Relaxed structures: F-43m HoAuSn(110) on Fd-3m Ge(110)

2 cells of HoAuSn(110) on 3 of Ge(110), with [001] along [1-1-2]; the film is strained by +4.4% and +4.4% in the plane and −3.6% along its normal. The learned potential PET-MAD placed the film on the substrate, for up to three pairs of terminations. DFT then relaxed up to 6 Å on each side of the interface, with the rest of the substrate held and the rest of the film rigid, and the same atoms of each slab alone.

The interface (20 Au, 66 Ge, 6 H, 20 Ho and 20 Sn atoms), relaxed in r2SCAN+rVV10:
132
Lattice="4.0008 5.658 0 -8.0016 5.658 0 0 0 57.6" pbc="T T F"
H 0.011 1.942 6.739
H -6 5.136 6.735
H -1.999 5.136 6.735
H 2.002 5.136 6.735
H -3.99 7.6 6.739
H 0.011 7.6 6.739
Ge -3.997 2.852 7.981
Ge 0.004 2.852 7.981
Ge -1.997 4.229 7.981
Ge 2.004 4.229 7.981
Ge -3.997 8.509 7.981
Ge -1.997 9.887 7.981
Ge 0.004 1.418 9.952
Ge -5.998 5.659 9.952
Ge -1.997 5.659 9.952
Ge 2.004 5.659 9.952
Ge -3.997 7.076 9.952
Ge 0.004 7.076 9.952
Ge -3.999 2.829 11.955
Ge 0.002 2.829 11.955
Ge -5.999 4.246 11.954
Ge -1.998 4.246 11.954
Ge 2.003 4.246 11.954
Ge -3.999 8.487 11.955
Ge 0 1.415 13.955
Ge -6.001 5.658 13.955
Ge -2 5.658 13.955
Ge 2 5.658 13.955
Ge -4.001 7.072 13.955
Ge 0 7.072 13.955
Ge -4.001 2.829 15.956
Ge 0 2.829 15.956
Ge -6.001 4.244 15.956
Ge -2 4.244 15.956
Ge 2 4.244 15.956
Ge -4.001 8.487 15.956
Ge 0 1.415 17.956
Ge -6.001 5.658 17.956
Ge -2 5.658 17.956
Ge 2 5.658 17.956
Ge -4.001 7.072 17.956
Ge 0 7.072 17.956
Ge -4.001 2.829 19.956
Ge 0 2.829 19.956
Ge -6.001 4.244 19.956
Ge -2 4.244 19.956
Ge 2 4.244 19.956
Ge -4.001 8.487 19.956
Ge 0 1.415 21.957
Ge -6.001 5.658 21.957
Ge -2 5.658 21.957
Ge 2 5.658 21.957
Ge -4.001 7.072 21.957
Ge 0 7.072 21.957
Ge -4.008 2.839 23.948
Ge -2.019 9.866 23.901
Ge -0.01 2.82 23.976
Ge -1.992 4.238 23.959
Ge 1.993 4.239 23.972
Ge -4.009 8.451 23.974
Ge -6.056 5.638 25.829
Ge -4.022 6.956 25.936
Ge -0.014 1.427 25.99
Ge -1.953 5.633 25.982
Ge 1.962 5.704 25.951
Ge -0.001 7.131 25.976
Ge -4.073 8.522 27.788
Ge -6.065 4.334 27.868
Ge 1.925 4.255 27.939
Ge -1.8 4.228 28.026
Ge -0.123 8.551 27.998
Ge 0.082 2.514 28.226
Ho -6.833 5.826 30.119
Au 2.311 5.394 30.21
Sn -0.739 5.546 30.227
Ho -2.486 2.502 30.266
Au -1.481 8.217 30.45
Sn -4.316 8.325 30.438
Au -1.578 4.042 32.536
Ho 1.346 3.987 32.493
Sn -4.577 4.089 32.514
Sn -0.637 1.209 32.569
Ho -2.642 6.77 32.628
Au -5.628 6.866 32.552
Ho -2.654 2.571 34.813
Ho -6.655 5.4 34.813
Sn -0.598 5.474 34.813
Au 2.39 5.461 34.815
Sn -4.598 8.303 34.813
Au -1.61 8.29 34.815
Sn -0.598 1.23 37.075
Au -1.61 4.046 37.076
Ho 1.347 3.985 37.075
Sn -4.598 4.059 37.075
Ho -2.654 6.814 37.075
Au -5.611 6.875 37.076
Ho -2.654 2.571 39.336
Ho -6.655 5.4 39.336
Sn -0.598 5.474 39.336
Au 2.39 5.461 39.337
Sn -4.598 8.303 39.336
Au -1.61 8.29 39.337
Sn -0.598 1.23 41.597
Au -1.61 4.046 41.599
Ho 1.347 3.985 41.597
Sn -4.598 4.059 41.597
Ho -2.654 6.814 41.597
Au -5.611 6.875 41.599
Ho -2.654 2.571 43.858
Ho -6.655 5.4 43.858
Sn -0.598 5.474 43.858
Au 2.39 5.461 43.86
Sn -4.598 8.303 43.858
Au -1.61 8.29 43.86
Sn -0.598 1.23 46.12
Au -1.61 4.046 46.121
Ho 1.347 3.985 46.12
Sn -4.598 4.059 46.12
Ho -2.654 6.814 46.12
Au -5.611 6.875 46.121
Ho -2.652 2.575 48.422
Ho -6.653 5.404 48.422
Sn -0.587 5.495 48.424
Au 2.404 5.482 48.393
Sn -4.587 8.324 48.424
Au -1.597 8.311 48.393
Au -1.657 3.982 50.636
Ho 1.339 3.981 50.605
Au -5.657 6.811 50.636
Ho -2.662 6.81 50.605
Sn -0.564 1.286 50.777
Sn -4.565 4.115 50.777

The strained slab of F-43m HoAuSn(110) alone (20 Au, 20 Ho and 20 Sn atoms), relaxed in r2SCAN+rVV10:
60
Lattice="4.0008 5.658 0 -8.0016 5.658 0 0 0 34.56" pbc="T T F"
Sn -0.619 5.42 6.978
Sn -4.618 8.251 6.982
Ho -2.698 2.479 7.192
Ho -6.701 5.305 7.194
Au 2.344 5.37 7.29
Au -1.654 8.196 7.29
Sn -0.604 1.197 9.37
Ho 1.303 3.892 9.378
Sn -4.604 4.026 9.37
Au -1.641 3.973 9.369
Ho -2.698 6.721 9.378
Au -5.642 6.801 9.369
Ho -2.676 2.512 11.631
Ho -6.677 5.341 11.631
Sn -0.62 5.415 11.631
Au 2.368 5.402 11.632
Sn -4.62 8.244 11.631
Au -1.632 8.231 11.632
Sn -0.62 1.171 13.892
Ho 1.325 3.926 13.892
Sn -4.62 4 13.892
Au -1.632 3.987 13.893
Au -5.633 6.816 13.893
Ho -2.676 6.755 13.892
Ho -2.676 2.512 16.153
Ho -6.677 5.341 16.153
Sn -0.62 5.415 16.153
Au 2.368 5.402 16.155
Sn -4.62 8.244 16.153
Au -1.632 8.231 16.155
Sn -0.62 1.171 18.415
Ho 1.325 3.926 18.415
Sn -4.62 4 18.415
Au -1.632 3.987 18.416
Au -5.633 6.816 18.416
Ho -2.676 6.755 18.415
Ho -2.676 2.512 20.676
Ho -6.677 5.341 20.676
Sn -0.62 5.415 20.676
Au 2.368 5.402 20.677
Sn -4.62 8.244 20.676
Au -1.632 8.231 20.677
Sn -0.62 1.171 22.937
Ho 1.325 3.926 22.937
Sn -4.62 4 22.937
Au -1.632 3.987 22.939
Au -5.633 6.816 22.939
Ho -2.676 6.755 22.937
Ho -2.675 2.516 25.239
Ho -6.675 5.345 25.239
Sn -0.609 5.436 25.242
Au 2.382 5.423 25.21
Sn -4.609 8.265 25.242
Au -1.619 8.252 25.21
Ho 1.317 3.922 27.422
Ho -2.684 6.751 27.422
Au -1.679 3.923 27.454
Au -5.679 6.752 27.454
Sn -0.586 1.227 27.595
Sn -4.587 4.056 27.595
